Relaxed surfaces of IrSi (P213)

Miller indices refer to the conventional cell with roughly a = 4.7 Å. A slab's termination, or an adsorbate's site, needn't be the most stable one. Unless it was free, the lattice is the bulk crystal's, which may come from another functional.

A (210) slab (20 Ir and 20 Si atoms), relaxed in r2SCAN:
40
Lattice="4.7323 0 0 0 10.5817 0 0 0 25.2802" pbc="T T F"
Si 2.881 1.565 7.442
Si 1.814 5.605 8.036
Ir 0.44 1.927 8.09
Ir 2.009 10.165 8.342
Ir 4.172 6.067 8.753
Ir 2.811 3.511 8.875
Si 4.359 10.379 8.852
Si 2.885 8.086 9.111
Si 0.387 3.849 9.527
Si 1.931 1.337 9.99
Ir 0.577 8.314 10.053
Ir 1.936 5.752 10.458
Ir 4.277 1.574 10.797
Ir 2.754 9.77 11.047
Si 4.285 6.185 11.113
Si 2.791 3.674 11.385
Si 0.408 10.091 11.768
Ir 0.363 4.076 12.029
Si 1.952 7.611 12.045
Ir 1.929 1.611 12.493
Ir 4.295 7.912 12.787
Si 4.318 1.913 13.235
Ir 2.729 5.448 13.251
Si 2.774 10.014 13.512
Si 0.425 5.849 13.896
Si 1.919 3.338 14.167
Ir 0.388 10.336 14.233
Ir 1.911 7.95 14.483
Ir 4.302 3.772 14.822
Ir 2.943 1.209 15.227
Si 4.297 8.186 15.29
Si 2.753 5.674 15.753
Si 0.519 1.438 16.169
Ir 0.445 6.012 16.406
Si 1.993 9.726 16.428
Ir 1.806 3.456 16.527
Ir 4.375 9.94 16.938
Si 4.181 3.919 17.244
Ir 2.806 7.596 17.19
Si 0.515 7.959 17.838

A (401) slab (36 Ir and 36 Si atoms), relaxed in r2SCAN:
72
Lattice="4.7323 0 0 0 19.5116 0 0 0 23.9544" pbc="T T F"
Si 1.81 1.338 7.328
Ir 2.869 11.161 7.351
Ir 4.243 2.092 7.513
Si 2.905 8.697 7.495
Si 0.53 11.923 7.482
Si 4.259 19.152 7.575
Ir 1.868 18.37 7.671
Ir 0.552 9.475 7.86
Si 1.89 5.923 8.296
Ir 2.852 15.756 8.331
Si 0.476 16.437 8.3
Ir 4.277 6.778 8.44
Si 2.797 13.305 8.431
Ir 1.916 3.517 8.586
Si 4.289 4.345 8.561
Ir 0.461 14.012 8.769
Si 1.961 10.616 9.505
Ir 2.722 0.85 9.568
Si 0.372 1.666 9.67
Si 2.847 17.828 9.728
Ir 1.951 7.994 9.752
Ir 4.329 11.428 9.771
Si 4.256 8.895 9.932
Ir 0.357 18.725 10.01
Si 1.992 15.19 10.52
Ir 2.794 5.445 10.631
Si 2.749 2.949 10.848
Si 0.392 6.216 10.765
Ir 2.027 12.756 10.828
Ir 4.378 15.941 10.81
Ir 0.334 3.737 10.964
Si 4.341 13.526 11.079
Si 1.905 0.302 11.773
Ir 2.714 10.053 11.811
Ir 1.964 17.255 11.901
Si 2.803 7.518 12.001
Si 0.437 10.846 11.953
Ir 4.33 1.109 12.054
Ir 0.348 8.311 12.143
Si 4.271 18.062 12.182
Si 1.975 4.838 12.876
Ir 2.7 14.626 12.991
Ir 2.012 2.423 13.145
Ir 4.393 5.608 13.126
Si 0.383 15.415 13.106
Si 2.758 12.148 13.19
Ir 0.428 12.919 13.323
Si 4.358 3.174 13.434
Ir 2.724 19.151 13.944
Si 1.89 9.469 14.023
Si 0.481 0.536 14.226
Ir 1.962 6.936 14.183
Ir 4.318 10.37 14.202
Si 2.738 16.698 14.284
Si 4.327 7.748 14.449
Ir 0.356 17.514 14.386
Ir 2.827 4.352 15.185
Si 1.922 14.019 15.393
Ir 4.282 14.847 15.368
Si 0.431 5.059 15.523
Ir 1.911 11.586 15.514
Ir 0.485 2.608 15.623
Si 2.842 1.927 15.654
Si 4.256 12.441 15.658
Ir 2.918 8.889 16.095
Ir 4.234 19.505 16.283
Ir 1.877 16.272 16.441
Si 1.893 18.723 16.38
Si 2.896 6.441 16.472
Si 0.539 9.667 16.46
Ir 0.502 7.203 16.603
Si 4.176 17.026 16.627
